Relaxed surfaces of La2AgNa2B3O9 (Amm2)

Miller indices refer to the conventional cell with roughly a = 5.2 Å, b = 11.4 Å, c = 7.3 Å. A slab's termination, or an adsorbate's site, needn't be the most stable one. Unless it was free, the lattice is the bulk crystal's, which may come from another functional.

A (102) slab (3 Ag, 9 B, 6 La, 6 Na and 27 O atoms), relaxed in r2SCAN with the first 23 atoms held:
51
Lattice="8.5293 0 0 0.8293 8.4889 0 0 0 24.4986" pbc="T T F"
O 7.214 0.421 9.897
O 1.12 7.138 9.897
O 4.24 1.331 10.018
O 1.737 4.09 10.018
O 7.916 4.468 10.009
O 5.216 7.444 10.009
B 3.821 0.108 10.505
B 0.479 3.792 10.505
La 6.343 2.501 10.949
La 3.106 6.07 10.949
Na 7.121 6.459 11.055
O 4.867 4.415 11.217
O 2.79 0.015 11.42
O 0.287 2.775 11.42
Ag 2.751 2.495 11.639
Na 0.432 0.392 11.679
B 5.468 4.96 12.35
O 6.556 4.332 12.887
O 4.949 6.104 12.887
O 7.172 1.284 13.008
O 4.822 1.661 12.999
O 2.122 4.638 12.999
O 1.975 7.013 13.008
Na 0.081 0.071 6.397
O 7.055 1.55 6.765
O 2.231 6.87 6.766
O 7.524 3.924 7.094
O 4.641 7.101 7.092
Ag 5.999 5.436 7.229
B 6.83 2.748 7.383
B 3.402 6.528 7.383
La 5.373 0.293 8.047
La 0.817 5.319 8.047
O 8.136 7.381 8.091
O 5.832 2.737 8.367
O 3.293 5.536 8.366
Na 3.876 3.515 9.041
B 8.658 7.854 9.307
B 5.918 0.934 13.458
B 1.505 5.799 13.458
La 8.66 3.3 13.807
La 4.126 8.3 13.807
O 1.296 1.174 14.255
O 8.921 5.711 14.252
O 6.552 8.325 14.254
Na 3.783 3.431 14.437
Na 6.784 6.154 14.368
Ag 8.966 8.133 14.632
B 2.042 1.853 15.291
O 3.238 1.303 15.598
O 1.606 3.094 15.601

A (102) slab (3 Ag, 9 B, 6 La, 6 Na and 27 O atoms), relaxed in r2SCAN with the first 15 atoms held:
51
Lattice="8.5293 0 0 0.8293 8.4889 0 0 0 24.4986" pbc="T T F"
Na 0.081 0.071 6.397
O 7.055 1.55 6.765
O 2.231 6.87 6.766
O 7.524 3.924 7.094
O 4.641 7.101 7.092
Ag 5.999 5.436 7.229
B 6.83 2.748 7.383
B 3.402 6.528 7.383
La 5.373 0.293 8.047
La 0.817 5.319 8.047
O 8.136 7.381 8.091
O 5.832 2.737 8.367
O 3.293 5.536 8.366
Na 3.876 3.515 9.041
B 8.658 7.854 9.307
O 7.196 0.421 9.888
O 4.157 1.364 9.886
O 1.099 7.104 9.899
O 1.789 4.059 9.961
O 7.973 4.375 10.029
O 5.143 7.492 10.083
B 3.744 0.189 10.477
B 0.56 3.723 10.49
Na 6.816 6.155 10.615
La 6.399 2.499 10.901
La 3.097 6.119 10.932
O 4.909 4.479 11.222
O 2.703 0.132 11.385
O 0.395 2.707 11.406
Na 0.392 0.362 11.696
Ag 2.874 2.598 11.748
B 5.368 4.864 12.492
O 4.888 1.403 12.626
O 1.993 4.657 12.855
O 7.21 1.364 13.026
O 6.481 4.241 12.989
O 2.045 7.022 13.011
O 4.751 5.894 13.159
B 5.965 0.871 13.327
B 1.473 5.834 13.4
La 4.146 8.374 13.742
La 8.636 3.299 13.781
O 8.917 5.763 14.226
O 6.587 8.316 14.187
Na 6.778 6.153 14.325
O 1.318 1.169 14.405
Na 3.604 3.991 14.613
Ag 8.98 8.152 14.68
B 2.147 2.011 15.214
O 3.452 1.657 15.299
O 1.63 3.217 15.556

A (102) slab with OH added as an adsorbate (3 Ag, 9 B, 1 H, 6 La, 6 Na and 28 O atoms, net moment 1 μB), relaxed in r2SCAN with the first 13 atoms held:
53
Lattice="8.5293 0 0 0.8293 8.4889 0 0 0 24.4986" pbc="T T F"
O 3.238 1.303 6.4
O 1.606 3.094 6.397
B 2.042 1.853 6.707
Ag 8.966 8.133 7.367
Na 3.783 3.431 7.561
Na 6.784 6.154 7.63
O 1.296 1.174 7.744
O 8.921 5.711 7.747
O 6.552 8.325 7.744
La 8.66 3.3 8.191
La 4.126 8.3 8.192
B 5.918 0.934 8.541
B 1.505 5.799 8.541
O 7.175 1.359 8.894
O 2.046 7.006 8.898
O 6.436 4.218 8.972
O 4.822 5.997 8.98
O 4.816 1.594 9.071
O 2.056 4.634 9.065
B 5.425 4.922 9.578
Na 0.387 0.356 10.278
Ag 2.808 2.583 10.281
O 2.71 0.145 10.532
O 0.373 2.73 10.562
O 4.954 4.486 10.838
La 6.408 2.501 11.012
La 3.08 6.098 11.028
B 3.69 0.184 11.495
B 0.523 3.71 11.539
O 7.135 0.372 11.978
O 4.183 1.382 11.996
O 1.775 4.046 12.027
O 7.931 4.294 12.042
O 1.101 7.086 12.002
O 4.972 7.496 12.02
B 8.494 7.689 12.442
Na 6.067 5.508 12.719
Na 3.801 3.399 13.021
O 7.802 7.065 13.505
O 5.933 2.776 13.638
O 3.47 5.504 13.607
La 5.343 0.281 13.826
La 0.882 5.353 13.984
B 3.522 6.543 14.529
B 6.958 2.587 14.557
O 7.887 3.552 14.826
O 4.745 7.097 14.935
O 2.342 7.014 15.003
O 7.029 1.369 15.192
Ag 6.398 6.199 15.82
Na 9.268 8.232 15.881
O 8.418 6.098 16.316
H 8.535 5.442 17.006

A (102) slab with OH added as an adsorbate (3 Ag, 9 B, 1 H, 6 La, 6 Na and 28 O atoms, net moment 0.5 μB), relaxed in r2SCAN with the first 13 atoms held:
53
Lattice="8.5293 0 0 0.8293 8.4889 0 0 0 24.4986" pbc="T T F"
O 3.238 1.303 6.4
O 1.606 3.094 6.397
B 2.042 1.853 6.707
Ag 8.966 8.133 7.367
Na 3.783 3.431 7.561
Na 6.784 6.154 7.63
O 1.296 1.174 7.744
O 8.921 5.711 7.747
O 6.552 8.325 7.744
La 8.66 3.3 8.191
La 4.126 8.3 8.192
B 5.918 0.934 8.541
B 1.505 5.799 8.541
O 7.173 1.36 8.9
O 2.047 7.004 8.905
O 6.437 4.218 8.978
O 4.823 5.997 8.987
O 4.815 1.593 9.073
O 2.057 4.632 9.064
B 5.427 4.923 9.585
Na 0.385 0.354 10.275
Ag 2.81 2.587 10.28
O 2.707 0.148 10.532
O 0.369 2.735 10.565
O 4.959 4.489 10.848
La 6.409 2.497 11.011
La 3.08 6.099 11.025
B 3.688 0.188 11.492
B 0.525 3.714 11.542
O 7.137 0.372 11.988
O 4.181 1.385 11.998
O 1.779 4.05 12.022
O 7.935 4.3 12.048
O 1.109 7.092 12.019
O 4.973 7.498 12.015
B 8.498 7.692 12.456
Na 6.08 5.524 12.705
Na 3.817 3.411 13.02
O 7.805 7.063 13.515
O 5.954 2.761 13.641
O 3.463 5.515 13.613
La 5.329 0.27 13.822
La 0.896 5.349 13.983
B 6.986 2.532 14.535
B 3.508 6.545 14.546
O 8.007 3.421 14.727
O 4.726 7.122 14.937
O 2.328 6.988 15.046
O 7.007 1.348 15.23
Ag 6.362 6.237 15.856
Na 9.244 8.195 15.896
O 8.376 6.043 16.307
H 8.5 5.415 17.021

A (102) slab with O added as an adsorbate (3 Ag, 9 B, 6 La, 6 Na and 28 O atoms), relaxed in r2SCAN with the first 13 atoms held:
52
Lattice="8.5293 0 0 0.8293 8.4889 0 0 0 24.4986" pbc="T T F"
O 3.238 1.303 6.4
O 1.606 3.094 6.397
B 2.042 1.853 6.707
Ag 8.966 8.133 7.367
Na 3.783 3.431 7.561
Na 6.784 6.154 7.63
O 1.296 1.174 7.744
O 8.921 5.711 7.747
O 6.552 8.325 7.744
La 8.66 3.3 8.191
La 4.126 8.3 8.192
B 5.918 0.934 8.541
B 1.505 5.799 8.541
O 7.163 1.364 8.937
O 2.048 6.994 8.946
O 6.434 4.212 8.977
O 4.817 5.988 8.982
O 4.808 1.599 9.07
O 2.06 4.634 9.075
B 5.403 4.892 9.56
Na 0.398 0.36 10.26
Ag 2.861 2.547 10.279
O 2.728 0.089 10.566
O 0.465 2.696 10.577
O 4.939 4.477 10.83
La 6.383 2.438 11.038
La 3.057 6.103 10.976
B 0.576 3.675 11.536
B 3.682 0.142 11.562
Na 6.488 5.919 11.867
O 7.174 0.339 11.969
O 4.22 1.337 12.003
O 7.959 4.249 12.01
O 1.797 4.062 12.094
O 1.125 7.048 12.094
O 4.901 7.452 12.139
B 8.508 7.68 12.495
Na 3.764 3.362 13.078
O 7.746 7.026 13.494
O 5.882 2.714 13.637
La 5.346 0.339 13.991
La 0.706 5.255 13.971
O 3.522 5.348 14.258
B 6.957 2.681 14.552
Ag 5.657 5.036 14.727
B 3.216 6.555 14.842
O 7.332 1.46 15.003
O 7.528 3.895 14.951
O 1.96 6.905 15.145
O 4.353 7.378 15.105
O 3.248 0.343 15.228
Na 0.833 0.574 15.413

A (102) slab with O added as an adsorbate (3 Ag, 9 B, 6 La, 6 Na and 28 O atoms), relaxed in r2SCAN with the first 13 atoms held:
52
Lattice="8.5293 0 0 0.8293 8.4889 0 0 0 24.4986" pbc="T T F"
O 3.238 1.303 6.4
O 1.606 3.094 6.397
B 2.042 1.853 6.707
Ag 8.966 8.133 7.367
Na 3.783 3.431 7.561
Na 6.784 6.154 7.63
O 1.296 1.174 7.744
O 8.921 5.711 7.747
O 6.552 8.325 7.744
La 8.66 3.3 8.191
La 4.126 8.3 8.192
B 5.918 0.934 8.541
B 1.505 5.799 8.541
O 7.165 1.366 8.935
O 4.81 5.958 8.949
O 2.051 6.998 8.925
O 6.462 4.214 8.998
O 4.808 1.597 9.077
O 2.06 4.632 9.062
B 5.398 4.875 9.542
Na 0.477 0.426 10.222
Ag 2.881 2.513 10.386
O 2.778 0.024 10.578
O 0.499 2.761 10.608
O 4.873 4.406 10.774
La 3.008 6.051 10.93
La 6.369 2.426 11.032
B 3.623 0.028 11.668
B 0.581 3.644 11.664
O 7.273 0.45 11.932
O 1.16 7.09 11.973
O 4.193 1.198 12.134
O 1.79 4.082 12.214
O 7.932 4.091 12.214
B 8.482 7.659 12.202
Na 6.07 5.469 12.315
O 4.72 7.326 12.302
O 7.556 6.903 12.903
Na 3.666 3.25 13.297
O 5.787 2.661 13.637
La 5.527 0.159 13.947
La 8.977 5.408 14.038
B 6.727 2.719 14.638
O 4.026 5.032 14.789
O 2.29 6.693 15.049
O 7.19 1.537 15.148
O 7.193 3.962 15.136
B 3.576 6.331 15.052
Ag 5.957 5.602 15.294
O 4.671 7.172 15.36
O 7.607 6.71 15.531
Na 9.266 8.301 15.904

A (102) slab with O2H added as an adsorbate (3 Ag, 9 B, 1 H, 6 La, 6 Na and 29 O atoms, net moment 1 μB), relaxed in r2SCAN with the first 13 atoms held:
54
Lattice="8.5293 0 0 0.8293 8.4889 0 0 0 24.4986" pbc="T T F"
O 3.238 1.303 6.4
O 1.606 3.094 6.397
B 2.042 1.853 6.707
Ag 8.966 8.133 7.367
Na 3.783 3.431 7.561
Na 6.784 6.154 7.63
O 1.296 1.174 7.744
O 8.921 5.711 7.747
O 6.552 8.325 7.744
La 8.66 3.3 8.191
La 4.126 8.3 8.192
B 5.918 0.934 8.541
B 1.505 5.799 8.541
O 7.16 1.37 8.932
O 2.052 6.992 8.943
O 6.425 4.213 8.965
O 4.821 6 8.978
O 4.808 1.593 9.083
O 2.058 4.629 9.076
B 5.401 4.902 9.551
Na 0.399 0.366 10.238
Ag 2.817 2.554 10.272
O 2.725 0.109 10.567
O 0.394 2.709 10.575
O 4.944 4.486 10.822
La 6.372 2.47 11.017
La 3.069 6.097 11.018
B 3.69 0.168 11.545
B 0.535 3.687 11.537
Na 6.511 5.923 11.865
O 7.145 0.381 11.975
O 4.187 1.359 12.036
O 1.765 4.063 12.049
O 7.935 4.264 12.045
O 1.126 7.102 12.041
O 4.965 7.481 12.091
B 8.53 7.732 12.47
Na 3.789 3.434 12.976
O 7.817 7.091 13.505
O 5.772 2.769 13.69
O 3.365 5.422 13.817
La 5.368 0.283 13.941
La 0.804 5.316 13.983
B 6.863 2.704 14.554
B 3.402 6.495 14.701
O 7.507 3.875 14.935
Ag 5.958 5.341 14.915
O 7.206 1.472 15.011
O 4.644 7.019 15.078
O 2.203 6.945 15.172
Na 9.293 8.418 15.856
O 7.469 6.229 16.239
O 7.156 7.605 16.452
H 6.396 7.552 17.049

A (102) slab with O2H added as an adsorbate (3 Ag, 9 B, 1 H, 6 La, 6 Na and 29 O atoms, net moment 1 μB), relaxed in r2SCAN with the first 13 atoms held:
54
Lattice="8.5293 0 0 0.8293 8.4889 0 0 0 24.4986" pbc="T T F"
O 3.238 1.303 6.4
O 1.606 3.094 6.397
B 2.042 1.853 6.707
Ag 8.966 8.133 7.367
Na 3.783 3.431 7.561
Na 6.784 6.154 7.63
O 1.296 1.174 7.744
O 8.921 5.711 7.747
O 6.552 8.325 7.744
La 8.66 3.3 8.191
La 4.126 8.3 8.192
B 5.918 0.934 8.541
B 1.505 5.799 8.541
O 7.161 1.371 8.929
O 2.052 6.992 8.942
O 6.428 4.215 8.967
O 4.82 5.998 8.976
O 4.809 1.593 9.084
O 2.058 4.63 9.076
B 5.399 4.9 9.549
Na 0.404 0.37 10.233
Ag 2.816 2.55 10.274
O 2.724 0.108 10.564
O 0.395 2.712 10.577
O 4.939 4.482 10.819
La 6.372 2.469 11.017
La 3.066 6.094 11.014
B 3.687 0.163 11.544
B 0.535 3.688 11.541
Na 6.508 5.918 11.851
O 7.15 0.384 11.967
O 4.183 1.353 12.039
O 7.936 4.266 12.047
O 1.132 7.105 12.038
O 1.766 4.065 12.054
O 4.962 7.475 12.087
B 8.53 7.73 12.457
Na 3.787 3.43 12.976
O 7.807 7.084 13.48
O 5.772 2.76 13.678
O 3.378 5.412 13.834
La 5.37 0.273 13.936
La 0.799 5.328 13.988
B 6.853 2.702 14.551
B 3.413 6.498 14.699
O 7.497 3.871 14.93
Ag 5.957 5.342 14.917
O 7.192 1.475 15.023
O 4.655 7.027 15.074
O 2.216 6.962 15.157
Na 0.031 0.017 15.821
O 7.545 6.177 16.185
O 7.303 7.567 16.405
H 6.64 7.549 17.108

A (102) slab (3 Ag, 9 B, 6 La, 6 Na and 27 O atoms), relaxed in r2SCAN with the first 13 atoms held:
51
Lattice="8.5293 0 0 0.8293 8.4889 0 0 0 24.4986" pbc="T T F"
O 3.238 1.303 6.4
O 1.606 3.094 6.397
B 2.042 1.853 6.707
Ag 8.966 8.133 7.367
Na 3.783 3.431 7.561
Na 6.784 6.154 7.63
O 1.296 1.174 7.744
O 8.921 5.711 7.747
O 6.552 8.325 7.744
La 8.66 3.3 8.191
La 4.126 8.3 8.192
B 5.918 0.934 8.541
B 1.505 5.799 8.541
O 7.161 1.365 8.936
O 2.053 6.994 8.937
O 6.433 4.214 8.977
O 4.82 5.994 8.979
O 4.809 1.594 9.084
O 2.055 4.631 9.081
B 5.417 4.913 9.566
Na 0.383 0.347 10.242
Ag 2.824 2.562 10.251
O 2.716 0.123 10.571
O 0.387 2.691 10.571
O 4.959 4.497 10.84
La 6.384 2.475 11.015
La 3.085 6.113 11.013
B 3.709 0.186 11.522
B 0.547 3.674 11.521
O 4.185 1.386 12.026
O 1.787 4.031 12.025
O 7.963 4.273 12.036
O 5.026 7.509 12.038
O 7.156 0.397 12.055
O 1.092 7.082 12.056
Na 6.378 5.785 12.178
B 8.543 7.748 12.551
Na 3.863 3.503 12.934
O 5.832 2.79 13.641
O 3.344 5.531 13.644
O 7.909 7.174 13.684
La 5.345 0.341 13.922
La 0.861 5.287 13.921
B 6.833 2.77 14.613
B 3.422 6.531 14.615
O 7.51 3.938 14.981
O 4.651 7.09 14.982
Ag 6 5.441 15.067
O 7.082 1.539 15.166
O 2.221 6.9 15.167
Na 0.162 0.147 15.494

A (102) slab with OH added as an adsorbate (3 Ag, 9 B, 1 H, 6 La, 6 Na and 28 O atoms, net moment 1 μB), relaxed in r2SCAN with the first 15 atoms held:
53
Lattice="8.5293 0 0 0.8293 8.4889 0 0 0 24.4986" pbc="T T F"
Na 0.081 0.071 6.397
O 7.055 1.55 6.765
O 2.231 6.87 6.766
O 7.524 3.924 7.094
O 4.641 7.101 7.092
Ag 5.999 5.436 7.229
B 6.83 2.748 7.383
B 3.402 6.528 7.383
La 5.373 0.293 8.047
La 0.817 5.319 8.047
O 8.136 7.381 8.091
O 5.832 2.737 8.367
O 3.293 5.536 8.366
Na 3.876 3.515 9.041
B 8.658 7.854 9.307
O 7.193 0.416 9.905
O 4.172 1.395 9.871
O 1.131 7.127 9.872
O 1.751 4.107 10.009
O 7.922 4.421 10.037
O 5.207 7.529 10.112
B 3.78 0.224 10.481
B 0.507 3.782 10.516
La 3.212 6.165 10.849
La 6.368 2.521 10.853
Na 7.168 6.356 11.14
O 4.852 4.387 11.29
O 2.706 0.17 11.352
O 0.326 2.758 11.432
Na 0.411 0.381 11.636
Ag 2.847 2.649 11.796
O 4.884 1.32 12.568
B 5.3 4.821 12.558
O 2.011 6.999 12.88
O 8.5 5.715 13.022
B 1.337 5.81 13.033
O 4.881 6.053 13.002
O 7.204 1.297 13.089
O 2.075 4.622 13.058
B 5.91 0.856 13.323
O 6.173 4.045 13.262
La 4.063 8.304 13.699
La 8.528 3.399 13.759
O 6.549 8.348 14.25
O 1.219 1.024 14.376
Na 6.831 6.15 14.466
Ag 8.742 8.351 14.617
Na 3.524 3.888 14.734
O 3.315 1.623 15.248
B 1.99 1.91 15.192
O 1.412 3.076 15.571
O 8.692 6.624 15.785
H 8.903 6.807 16.704

A (102) slab with O added as an adsorbate (3 Ag, 9 B, 6 La, 6 Na and 28 O atoms), relaxed in r2SCAN with the first 15 atoms held:
52
Lattice="8.5293 0 0 0.8293 8.4889 0 0 0 24.4986" pbc="T T F"
Na 0.081 0.071 6.397
O 7.055 1.55 6.765
O 2.231 6.87 6.766
O 7.524 3.924 7.094
O 4.641 7.101 7.092
Ag 5.999 5.436 7.229
B 6.83 2.748 7.383
B 3.402 6.528 7.383
La 5.373 0.293 8.047
La 0.817 5.319 8.047
O 8.136 7.381 8.091
O 5.832 2.737 8.367
O 3.293 5.536 8.366
Na 3.876 3.515 9.041
B 8.658 7.854 9.307
O 1.182 7.179 9.832
O 7.155 0.369 9.939
O 4.232 1.408 9.911
O 1.725 4.052 9.965
O 7.93 4.525 10.109
O 5.115 7.536 10.05
B 3.805 0.25 10.524
B 0.491 3.8 10.525
La 6.352 2.508 10.853
La 3.156 6.168 10.884
Na 6.927 6.458 10.899
O 0.274 2.741 11.412
O 4.705 4.259 11.357
O 2.834 0.26 11.493
Na 0.519 0.45 11.547
Ag 2.857 2.644 11.887
B 5.357 4.853 12.455
O 5.39 1.153 12.618
O 1.688 4.758 12.785
O 1.998 7.096 12.755
O 4.965 6.097 12.854
O 6.486 4.241 12.963
B 1.416 5.997 13.311
B 6.205 0.633 13.591
O 7.55 1.016 13.556
La 8.578 3.342 13.772
La 4.287 8.372 13.898
O 1.536 1.462 14.169
Na 6.794 6.117 14.401
O 9.056 6.123 14.378
O 6.588 8.24 14.513
Ag 1.149 8.315 14.665
O 3.573 1.948 15.23
B 2.3 2.29 15.162
O 2.722 7.529 15.533
O 1.547 3.313 15.64
Na 2.188 5.4 15.992

A (102) slab with O2H added as an adsorbate (3 Ag, 9 B, 1 H, 6 La, 6 Na and 29 O atoms, net moment 1 μB), relaxed in r2SCAN with the first 15 atoms held:
54
Lattice="8.5293 0 0 0.8293 8.4889 0 0 0 24.4986" pbc="T T F"
Na 0.081 0.071 6.397
O 7.055 1.55 6.765
O 2.231 6.87 6.766
O 7.524 3.924 7.094
O 4.641 7.101 7.092
Ag 5.999 5.436 7.229
B 6.83 2.748 7.383
B 3.402 6.528 7.383
La 5.373 0.293 8.047
La 0.817 5.319 8.047
O 8.136 7.381 8.091
O 5.832 2.737 8.367
O 3.293 5.536 8.366
Na 3.876 3.515 9.041
B 8.658 7.854 9.307
O 7.184 0.4 9.916
O 4.207 1.369 9.932
O 1.764 4.016 9.902
O 1.119 7.126 9.893
O 7.959 4.423 10.027
O 5.178 7.493 10.015
B 3.795 0.173 10.482
B 0.536 3.729 10.453
Na 6.911 6.274 10.711
La 6.385 2.485 10.889
La 3.11 6.14 10.892
O 4.797 4.346 11.257
O 2.776 0.088 11.405
O 0.342 2.699 11.357
Na 0.487 0.419 11.649
Ag 2.952 2.652 11.807
B 5.4 4.901 12.395
O 1.78 4.872 12.633
O 5.092 1.31 12.675
O 6.547 4.32 12.88
O 4.936 6.101 12.866
O 2.024 7.174 13.096
O 7.379 1.328 13.329
B 1.442 5.973 13.403
B 6.091 0.841 13.505
La 8.682 3.403 13.666
La 4.237 8.293 13.769
O 1.976 1.777 13.952
Na 6.839 6.19 14.308
O 9.034 5.796 14.405
O 6.63 8.353 14.417
Ag 9.245 8.393 14.807
B 2.216 2.237 15.237
O 3.315 1.584 15.832
O 1.47 3.189 15.8
O 3.309 6.996 15.832
Na 1.798 5.317 16.256
O 2.194 7.594 16.298
H 3.388 1.729 16.776
